Relaxed structures from a DFT study of In on Ga's site at the threading edge (a-type) dislocation in GaN (P63mc)

They can include metastable forms and reference structures, such as a clean host or a free molecule. Learned potentials proposed many of the starting structures, and made any amorphous part.

The defect in the dipole's cell (Ga339InN340, charge -1), relaxed in r2SCAN:
680
Lattice="27.1054 0 -0.0001 1.511 27.6512 -0.0001 0 0 10.3674" pbc="T T T"
Ga 17.973 9.804 0.002
Ga 21.074 9.771 0.002
Ga 14.909 9.94 0.001
Ga 24.165 9.851 0.003
Ga 27.194 10.047 0.002
Ga 11.894 10.127 0.001
Ga 19.518 12.541 0.004
Ga 22.579 12.564 0.004
Ga 16.494 12.688 0.002
Ga 25.587 12.767 0.002
Ga 13.498 12.891 0.001
Ga 1.442 13.058 0.001
Ga 10.525 13.12 0.002
Ga 4.45 13.265 0.001
Ga 7.513 13.284 0.001
Ga 21.038 15.253 0.001
Ga 18.049 15.416 0.001
Ga 24.017 15.468 0.001
Ga 15.074 15.657 0.002
Ga 26.978 15.768 0.002
Ga 12.077 15.859 0.003
Ga 2.893 15.973 0.004
Ga 9.044 16.012 0.004
Ga 5.967 16.054 0.003
Ga 22.414 18.113 0
Ga 16.724 18.406 0.005
Ga 25.327 18.478 0.005
Ga 13.695 18.599 0.004
Ga 1.269 18.683 0.004
Ga 10.619 18.743 0.004
Ga 4.375 18.794 0.003
Ga 7.504 18.813 0.003
Ga 23.216 21.133 0
Ga 15.561 21.279 0.001
Ga 12.331 21.444 -0.001
Ga 2.655 21.488 -0.001
Ga 9.113 21.54 0
Ga 5.89 21.556 0
Ga 24.568 23.919 0
Ga 14.131 24.074 -0.001
Ga 15.934 26.666 0
N 17.976 9.813 1.947
N 21.077 9.778 1.946
N 24.17 9.859 1.946
N 14.905 9.951 1.948
N 11.876 10.142 1.946
N 27.21 10.058 1.944
N 3.035 10.378 1.925
N 8.941 10.417 1.926
N 5.987 10.65 1.902
N 19.524 12.556 1.939
N 22.573 12.579 1.938
N 16.5 12.697 1.943
N 25.58 12.778 1.941
N 13.505 12.908 1.946
N 1.435 13.068 1.939
N 10.53 13.132 1.94
N 4.437 13.293 1.932
N 7.524 13.313 1.932
N 21.038 15.283 1.921
N 18.042 15.416 1.933
N 24.019 15.474 1.933
N 15.075 15.67 1.945
N 26.972 15.782 1.942
N 12.082 15.874 1.945
N 2.884 15.989 1.941
N 9.054 16.028 1.943
N 5.967 16.067 1.942
N 19.574 18.074 1.91
N 22.482 18.133 1.913
N 16.675 18.41 1.942
N 25.365 18.495 1.94
N 13.675 18.612 1.946
N 1.285 18.693 1.944
N 4.381 18.799 1.947
N 7.506 18.818 1.947
N 10.616 18.752 1.947
N 18.533 21.032 1.88
N 23.47 21.173 1.931
N 26.584 21.339 1.948
N 21.211 23.71 1.933
N 17.394 23.93 1.928
N 19.525 1.531 1.962
N 16.194 1.585 1.962
N 22.871 1.589 1.961
N 26.258 1.734 1.961
N 12.812 1.753 1.962
N 2.563 1.913 1.964
N 9.42 1.927 1.964
N 5.995 2.089 1.971
N 17.883 4.278 1.958
N 21.167 4.266 1.958
N 24.478 4.343 1.958
N 14.587 4.37 1.96
N 0.734 4.501 1.961
N 11.241 4.538 1.962
N 4.168 4.71 1.97
N 7.819 4.728 1.971
N 19.524 7.009 1.953
N 22.734 7.032 1.954
N 16.323 7.073 1.954
N 25.957 7.149 1.954
N 13.121 7.211 1.955
N 2.093 7.365 1.952
N 9.892 7.414 1.953
N 5.211 7.798 1.952
N 6.779 7.807 1.953
N 15.468 21.29 1.953
N 12.302 21.443 1.952
N 2.68 21.481 1.952
N 5.896 21.549 1.953
N 9.107 21.534 1.953
N 24.601 23.91 1.964
N 14.106 24.063 1.96
N 27.971 24.084 1.958
N 4.202 24.223 1.958
N 10.796 24.21 1.959
N 7.504 24.268 1.959
N 19.357 26.444 1.971
N 22.75 26.492 1.966
N 26.158 26.647 1.962
N 15.921 26.656 1.963
N 2.45 26.817 1.961
N 12.546 26.817 1.961
N 5.832 26.969 1.964
N 9.177 26.969 1.964
Ga 19.895 19.895 2.492
Ga 22.129 19.966 2.495
Ga 17.853 0.666 2.588
Ga 21.209 0.691 2.59
Ga 14.464 0.837 2.591
Ga 24.596 0.832 2.59
Ga 0.894 1.004 2.591
Ga 11.081 1.005 2.591
Ga 4.31 1.173 2.588
Ga 7.679 1.173 2.588
Ga 16.219 3.434 2.589
Ga 19.521 3.379 2.59
Ga 22.838 3.43 2.59
Ga 12.879 3.59 2.59
Ga 26.191 3.57 2.59
Ga 2.485 3.753 2.594
Ga 9.498 3.769 2.594
Ga 5.995 3.967 2.595
Ga 17.909 6.12 2.592
Ga 21.136 6.106 2.592
Ga 14.686 6.213 2.591
Ga 24.377 6.18 2.591
Ga 0.531 6.334 2.59
Ga 11.448 6.376 2.59
Ga 3.818 6.531 2.592
Ga 8.175 6.551 2.593
Ga 19.519 8.845 2.595
Ga 16.401 8.912 2.596
Ga 22.65 8.868 2.595
Ga 25.758 8.982 2.596
Ga 13.322 9.052 2.596
Ga 1.7 9.188 2.597
Ga 10.29 9.243 2.597
Ga 4.61 9.552 2.591
Ga 7.377 9.568 2.59
Ga 17.977 11.643 2.596
Ga 21.057 11.605 2.595
Ga 24.132 11.689 2.595
Ga 14.942 11.792 2.595
Ga 27.15 11.898 2.594
Ga 11.942 11.991 2.594
Ga 3.006 12.197 2.594
Ga 8.97 12.237 2.594
Ga 5.986 12.405 2.594
Ga 19.51 14.371 2.592
Ga 22.576 14.394 2.593
Ga 16.494 14.529 2.593
Ga 25.58 14.609 2.592
Ga 13.517 14.755 2.593
Ga 1.436 14.898 2.594
Ga 10.525 14.964 2.594
Ga 4.444 15.097 2.596
Ga 7.504 15.117 2.596
Ga 21.042 17.078 2.578
Ga 18.05 17.233 2.588
Ga 24.01 17.294 2.588
Ga 15.115 17.514 2.593
Ga 26.936 17.618 2.593
Ga 12.106 17.712 2.593
Ga 2.86 17.812 2.595
Ga 5.949 17.888 2.594
Ga 9.047 17.852 2.594
Ga 16.946 20.23 2.589
Ga 25.084 20.312 2.586
Ga 13.841 20.446 2.587
Ga 1.119 20.517 2.587
Ga 4.306 20.627 2.59
Ga 7.5 20.648 2.59
Ga 10.682 20.584 2.59
In 19.238 22.937 2.553
Ga 22.968 22.951 2.59
Ga 15.724 23.119 2.585
Ga 26.34 23.159 2.585
Ga 2.569 23.312 2.587
Ga 12.416 23.277 2.587
Ga 5.864 23.384 2.588
Ga 9.138 23.371 2.588
Ga 21.085 25.579 2.586
Ga 17.57 25.732 2.587
Ga 24.496 25.742 2.589
Ga 14.195 25.898 2.588
Ga 27.896 25.916 2.589
Ga 4.171 26.064 2.588
Ga 7.505 26.112 2.588
Ga 10.832 26.053 2.588
N 17.913 6.126 4.545
N 21.129 6.114 4.545
N 14.71 6.215 4.544
N 24.351 6.185 4.544
N 0.449 6.327 4.54
N 11.533 6.364 4.541
N 3.561 6.492 4.521
N 8.437 6.511 4.522
N 19.516 8.841 4.539
N 16.403 8.903 4.539
N 22.644 8.863 4.538
N 13.34 9.039 4.538
N 25.742 8.972 4.536
N 1.661 9.17 4.532
N 10.332 9.222 4.534
N 4.538 9.539 4.503
N 7.452 9.555 4.503
N 17.967 11.628 4.535
N 21.056 11.593 4.534
N 24.14 11.674 4.533
N 14.936 11.778 4.537
N 27.156 11.883 4.534
N 11.939 11.973 4.537
N 3.002 12.193 4.525
N 8.976 12.232 4.526
N 5.987 12.37 4.514
N 19.498 14.345 4.524
N 22.588 14.368 4.524
N 16.49 14.52 4.532
N 25.588 14.597 4.531
N 13.512 14.739 4.538
N 1.443 14.888 4.533
N 10.519 14.953 4.535
N 4.451 15.08 4.53
N 7.497 15.1 4.531
N 21.039 17.01 4.495
N 18.079 17.237 4.517
N 23.989 17.289 4.517
N 15.14 17.507 4.538
N 26.92 17.608 4.536
N 12.113 17.701 4.54
N 2.855 17.802 4.538
N 9.044 17.842 4.539
N 5.946 17.881 4.538
N 20.237 19.851 4.545
N 21.808 19.87 4.541
N 24.938 20.301 4.543
N 13.894 20.442 4.547
N 28.18 20.517 4.546
N 4.293 20.63 4.545
N 7.499 20.65 4.545
N 10.696 20.583 4.546
N 5.863 23.396 4.55
N 17.849 0.695 4.555
N 21.204 0.705 4.557
N 14.47 0.852 4.555
N 24.592 0.856 4.553
N 0.89 1.031 4.555
N 11.084 1.027 4.555
N 4.314 1.204 4.559
N 7.675 1.203 4.559
N 19.522 3.396 4.551
N 22.833 3.448 4.551
N 16.219 3.452 4.551
N 12.889 3.603 4.551
N 26.18 3.589 4.551
N 2.471 3.768 4.558
N 9.513 3.78 4.559
N 5.996 4.028 4.571
N 17.124 20.242 4.55
N 22.88 22.96 4.567
N 15.776 23.124 4.559
N 26.311 23.168 4.554
N 2.56 23.326 4.551
N 12.431 23.287 4.552
N 9.141 23.381 4.55
N 21.046 25.579 4.566
N 17.601 25.735 4.558
N 24.481 25.758 4.556
N 14.203 25.916 4.553
N 27.89 25.939 4.553
N 4.173 26.089 4.554
N 7.505 26.131 4.553
N 10.831 26.074 4.554
N 19.223 22.942 4.709
Ga 4.884 7.714 5.087
Ga 7.11 7.728 5.088
Ga 16.19 1.609 5.18
Ga 19.524 1.551 5.18
Ga 22.867 1.607 5.181
Ga 12.818 1.768 5.181
Ga 26.253 1.757 5.181
Ga 2.558 1.936 5.181
Ga 9.426 1.945 5.181
Ga 5.996 2.121 5.178
Ga 17.883 4.289 5.18
Ga 21.164 4.279 5.18
Ga 14.593 4.381 5.178
Ga 24.469 4.356 5.179
Ga 0.713 4.51 5.176
Ga 11.263 4.543 5.176
Ga 4.123 4.734 5.182
Ga 7.867 4.75 5.183
Ga 19.523 7.011 5.182
Ga 22.721 7.035 5.181
Ga 16.334 7.072 5.181
Ga 25.912 7.147 5.18
Ga 13.166 7.206 5.179
Ga 1.946 7.353 5.18
Ga 10.042 7.398 5.18
Ga 17.973 9.804 5.186
Ga 21.074 9.771 5.186
Ga 14.909 9.94 5.185
Ga 24.165 9.851 5.187
Ga 27.194 10.047 5.185
Ga 11.894 10.127 5.185
Ga 3.012 10.375 5.181
Ga 8.968 10.413 5.181
Ga 5.989 10.573 5.169
Ga 19.518 12.541 5.187
Ga 22.579 12.565 5.188
Ga 16.494 12.689 5.186
Ga 25.587 12.767 5.185
Ga 13.499 12.892 5.185
Ga 1.442 13.058 5.184
Ga 10.525 13.121 5.185
Ga 4.45 13.265 5.185
Ga 7.513 13.284 5.185
Ga 21.037 15.254 5.186
Ga 18.049 15.417 5.185
Ga 24.016 15.469 5.185
Ga 15.075 15.658 5.186
Ga 26.978 15.768 5.185
Ga 12.077 15.859 5.187
Ga 2.893 15.973 5.187
Ga 9.044 16.012 5.188
Ga 5.967 16.054 5.187
Ga 19.643 18.086 5.182
Ga 22.413 18.114 5.181
Ga 16.727 18.409 5.188
Ga 25.326 18.478 5.189
Ga 13.696 18.601 5.188
Ga 1.269 18.683 5.188
Ga 10.62 18.744 5.188
Ga 4.375 18.794 5.187
Ga 7.504 18.813 5.187
Ga 18.845 21.1 5.219
Ga 23.213 21.136 5.181
Ga 15.567 21.283 5.18
Ga 26.502 21.333 5.181
Ga 12.333 21.444 5.183
Ga 2.654 21.488 5.183
Ga 9.114 21.54 5.184
Ga 5.89 21.556 5.184
Ga 21.054 23.707 5.229
Ga 17.52 23.897 5.215
Ga 24.56 23.918 5.187
Ga 14.137 24.074 5.182
Ga 27.956 24.102 5.182
Ga 4.199 24.243 5.182
Ga 10.804 24.225 5.182
Ga 7.505 24.284 5.182
Ga 19.349 26.487 5.176
Ga 22.733 26.5 5.182
Ga 15.936 26.661 5.182
Ga 26.149 26.67 5.183
Ga 2.447 26.844 5.182
Ga 12.551 26.837 5.182
Ga 5.836 26.994 5.18
Ga 9.175 26.991 5.18
N 19.524 1.531 7.145
N 16.193 1.586 7.146
N 22.865 1.581 7.146
N 12.816 1.747 7.146
N 26.256 1.731 7.145
N 2.562 1.913 7.148
N 9.421 1.925 7.148
N 17.883 4.278 7.142
N 21.167 4.266 7.142
N 24.476 4.34 7.142
N 14.587 4.37 7.143
N 0.733 4.5 7.145
N 11.243 4.536 7.146
N 19.524 7.009 7.137
N 22.734 7.032 7.137
N 16.323 7.073 7.138
N 25.957 7.148 7.138
N 13.121 7.211 7.139
N 2.093 7.365 7.136
N 9.892 7.413 7.137
N 5.211 7.798 7.136
N 6.779 7.807 7.137
N 17.976 9.814 7.131
N 21.077 9.779 7.13
N 24.17 9.86 7.13
N 14.905 9.952 7.132
N 11.877 10.143 7.13
N 27.21 10.057 7.128
N 3.035 10.378 7.109
N 8.942 10.417 7.11
N 5.987 10.65 7.086
N 19.524 12.557 7.122
N 22.572 12.581 7.122
N 16.501 12.7 7.127
N 25.58 12.777 7.124
N 13.506 12.911 7.13
N 1.435 13.068 7.123
N 10.531 13.133 7.124
N 4.437 13.293 7.115
N 7.525 13.313 7.116
N 21.035 15.289 7.106
N 18.044 15.422 7.118
N 24.02 15.473 7.117
N 15.079 15.676 7.129
N 26.972 15.782 7.126
N 12.084 15.875 7.129
N 2.884 15.989 7.125
N 9.055 16.028 7.126
N 5.968 16.067 7.126
N 19.569 18.099 7.094
N 22.485 18.126 7.093
N 16.685 18.427 7.123
N 25.364 18.495 7.124
N 13.678 18.614 7.13
N 1.285 18.693 7.128
N 4.381 18.799 7.13
N 7.507 18.818 7.131
N 10.618 18.753 7.131
N 18.577 21.139 7.145
N 23.469 21.17 7.11
N 15.479 21.292 7.129
N 26.583 21.339 7.132
N 12.308 21.443 7.136
N 2.679 21.481 7.135
N 5.897 21.549 7.137
N 9.109 21.534 7.137
N 24.575 23.903 7.149
N 14.125 24.06 7.142
N 27.964 24.082 7.142
N 4.201 24.223 7.142
N 10.802 24.209 7.143
N 7.505 24.267 7.143
N 19.353 26.458 7.148
N 15.935 26.638 7.145
N 26.151 26.641 7.146
N 2.448 26.816 7.145
N 12.551 26.814 7.145
N 5.832 26.968 7.147
N 9.178 26.967 7.148
N 5.995 2.088 7.155
N 4.168 4.71 7.154
N 7.819 4.727 7.155
N 21.055 23.644 7.196
N 17.498 23.883 7.176
N 22.728 26.468 7.151
Ga 19.912 19.922 7.686
Ga 22.138 19.955 7.674
Ga 17.852 0.67 7.772
Ga 21.2 0.678 7.771
Ga 14.47 0.827 7.773
Ga 24.593 0.828 7.773
Ga 0.892 1.002 7.774
Ga 11.083 1.003 7.774
Ga 4.31 1.172 7.772
Ga 7.68 1.173 7.772
Ga 16.218 3.434 7.773
Ga 19.522 3.379 7.773
Ga 22.835 3.426 7.773
Ga 12.881 3.587 7.774
Ga 26.189 3.568 7.774
Ga 2.485 3.752 7.778
Ga 9.499 3.768 7.778
Ga 5.996 3.967 7.779
Ga 17.909 6.119 7.775
Ga 21.136 6.106 7.775
Ga 14.686 6.213 7.775
Ga 24.376 6.178 7.775
Ga 0.53 6.333 7.774
Ga 11.449 6.375 7.774
Ga 3.818 6.53 7.775
Ga 8.175 6.551 7.776
Ga 19.519 8.846 7.779
Ga 16.401 8.912 7.779
Ga 22.65 8.868 7.779
Ga 25.757 8.982 7.78
Ga 13.322 9.053 7.78
Ga 1.7 9.187 7.781
Ga 10.29 9.243 7.781
Ga 4.61 9.552 7.775
Ga 7.377 9.568 7.774
Ga 17.978 11.645 7.779
Ga 21.056 11.606 7.779
Ga 24.131 11.69 7.779
Ga 14.943 11.794 7.779
Ga 27.15 11.897 7.777
Ga 11.943 11.993 7.778
Ga 3.006 12.197 7.777
Ga 8.971 12.237 7.777
Ga 5.986 12.405 7.777
Ga 19.51 14.374 7.776
Ga 22.574 14.397 7.776
Ga 16.495 14.533 7.777
Ga 25.58 14.608 7.776
Ga 13.52 14.759 7.777
Ga 1.436 14.898 7.777
Ga 10.526 14.965 7.778
Ga 4.445 15.097 7.78
Ga 7.504 15.117 7.78
Ga 21.037 17.087 7.759
Ga 18.052 17.241 7.772
Ga 24.011 17.291 7.772
Ga 15.123 17.523 7.776
Ga 26.936 17.618 7.777
Ga 12.11 17.713 7.777
Ga 2.86 17.812 7.778
Ga 5.95 17.889 7.778
Ga 9.048 17.853 7.778
Ga 16.963 20.251 7.771
Ga 25.083 20.312 7.771
Ga 13.849 20.448 7.771
Ga 28.223 20.518 7.771
Ga 4.306 20.627 7.773
Ga 7.501 20.648 7.774
Ga 10.686 20.585 7.773
Ga 19.155 22.911 7.789
Ga 22.929 22.934 7.771
Ga 15.746 23.113 7.768
Ga 26.329 23.157 7.767
Ga 2.567 23.312 7.77
Ga 12.425 23.277 7.77
Ga 5.865 23.384 7.772
Ga 9.141 23.371 7.772
Ga 21.042 25.556 7.771
Ga 17.596 25.724 7.774
Ga 24.484 25.735 7.772
Ga 14.202 25.895 7.772
Ga 27.892 25.914 7.772
Ga 4.17 26.063 7.772
Ga 7.506 26.112 7.772
Ga 10.834 26.052 7.772
N 17.849 0.696 9.741
N 21.205 0.708 9.738
N 14.469 0.854 9.736
N 24.592 0.857 9.736
N 0.891 1.031 9.738
N 11.084 1.028 9.739
N 4.314 1.205 9.743
N 7.675 1.204 9.743
N 19.522 3.397 9.735
N 22.833 3.449 9.734
N 16.219 3.453 9.735
N 12.889 3.604 9.735
N 26.18 3.589 9.734
N 2.471 3.768 9.742
N 9.513 3.78 9.742
N 17.913 6.126 9.729
N 21.129 6.115 9.728
N 14.71 6.215 9.728
N 24.351 6.186 9.727
N 0.449 6.327 9.724
N 11.533 6.364 9.724
N 3.561 6.492 9.705
N 8.437 6.511 9.705
N 19.516 8.841 9.723
N 16.403 8.903 9.723
N 22.644 8.863 9.722
N 13.34 9.039 9.722
N 25.742 8.972 9.72
N 1.661 9.169 9.716
N 10.331 9.222 9.717
N 4.538 9.539 9.687
N 7.452 9.555 9.687
N 17.967 11.628 9.718
N 21.056 11.593 9.718
N 24.14 11.673 9.717
N 14.936 11.777 9.72
N 27.156 11.883 9.718
N 11.939 11.973 9.721
N 3.002 12.192 9.708
N 8.976 12.232 9.71
N 5.987 12.37 9.697
N 19.498 14.345 9.707
N 22.589 14.367 9.707
N 16.489 14.52 9.715
N 25.589 14.597 9.714
N 13.511 14.738 9.721
N 1.443 14.888 9.716
N 10.518 14.952 9.719
N 4.451 15.08 9.714
N 7.497 15.1 9.714
N 21.041 17.007 9.676
N 18.079 17.237 9.701
N 23.99 17.288 9.701
N 15.139 17.506 9.721
N 26.921 17.608 9.719
N 12.112 17.7 9.724
N 2.855 17.802 9.721
N 9.044 17.842 9.723
N 5.946 17.881 9.722
N 20.244 19.841 9.724
N 21.814 19.867 9.726
N 17.104 20.233 9.718
N 24.939 20.301 9.727
N 13.891 20.441 9.731
N 28.18 20.516 9.729
N 4.293 20.629 9.729
N 7.499 20.65 9.729
N 10.695 20.583 9.73
N 22.895 22.954 9.735
N 15.758 23.117 9.731
N 26.313 23.168 9.735
N 2.561 23.326 9.734
N 12.428 23.287 9.734
N 5.862 23.396 9.733
N 9.14 23.381 9.733
N 21.047 25.596 9.742
N 17.6 25.75 9.737
N 24.481 25.759 9.739
N 14.203 25.916 9.738
N 27.89 25.94 9.737
N 4.173 26.089 9.737
N 7.505 26.131 9.737
N 10.83 26.074 9.738
N 5.996 4.028 9.755
N 19.208 22.935 9.776
Ga 4.884 7.714 10.27
Ga 7.11 7.728 10.271
Ga 18.826 21.083 10.342
Ga 21.093 23.718 10.339
Ga 16.19 1.609 10.363
Ga 19.524 1.552 10.363
Ga 22.868 1.609 10.363
Ga 12.817 1.769 10.364
Ga 26.254 1.758 10.364
Ga 2.558 1.936 10.364
Ga 9.425 1.945 10.364
Ga 5.996 2.122 10.362
Ga 17.883 4.29 10.363
Ga 21.164 4.28 10.364
Ga 14.593 4.382 10.362
Ga 24.47 4.357 10.362
Ga 0.713 4.51 10.36
Ga 11.262 4.543 10.359
Ga 4.123 4.734 10.366
Ga 7.867 4.75 10.366
Ga 19.523 7.011 10.366
Ga 22.721 7.035 10.365
Ga 16.334 7.072 10.365
Ga 25.912 7.148 10.363
Ga 13.166 7.206 10.362
Ga 1.946 7.353 10.363
Ga 10.042 7.399 10.363
Ga 3.012 10.375 10.364
Ga 8.968 10.413 10.364
Ga 5.989 10.573 10.353
Ga 19.647 18.081 10.366
Ga 26.503 21.333 10.366
Ga 17.49 23.905 10.351
Ga 27.957 24.102 10.365
Ga 4.199 24.243 10.365
Ga 10.802 24.226 10.365
Ga 7.504 24.284 10.365
Ga 19.348 26.488 10.366
Ga 22.736 26.507 10.363
Ga 26.15 26.671 10.366
Ga 2.447 26.844 10.365
Ga 12.55 26.838 10.365
Ga 5.836 26.994 10.364
Ga 9.175 26.992 10.364
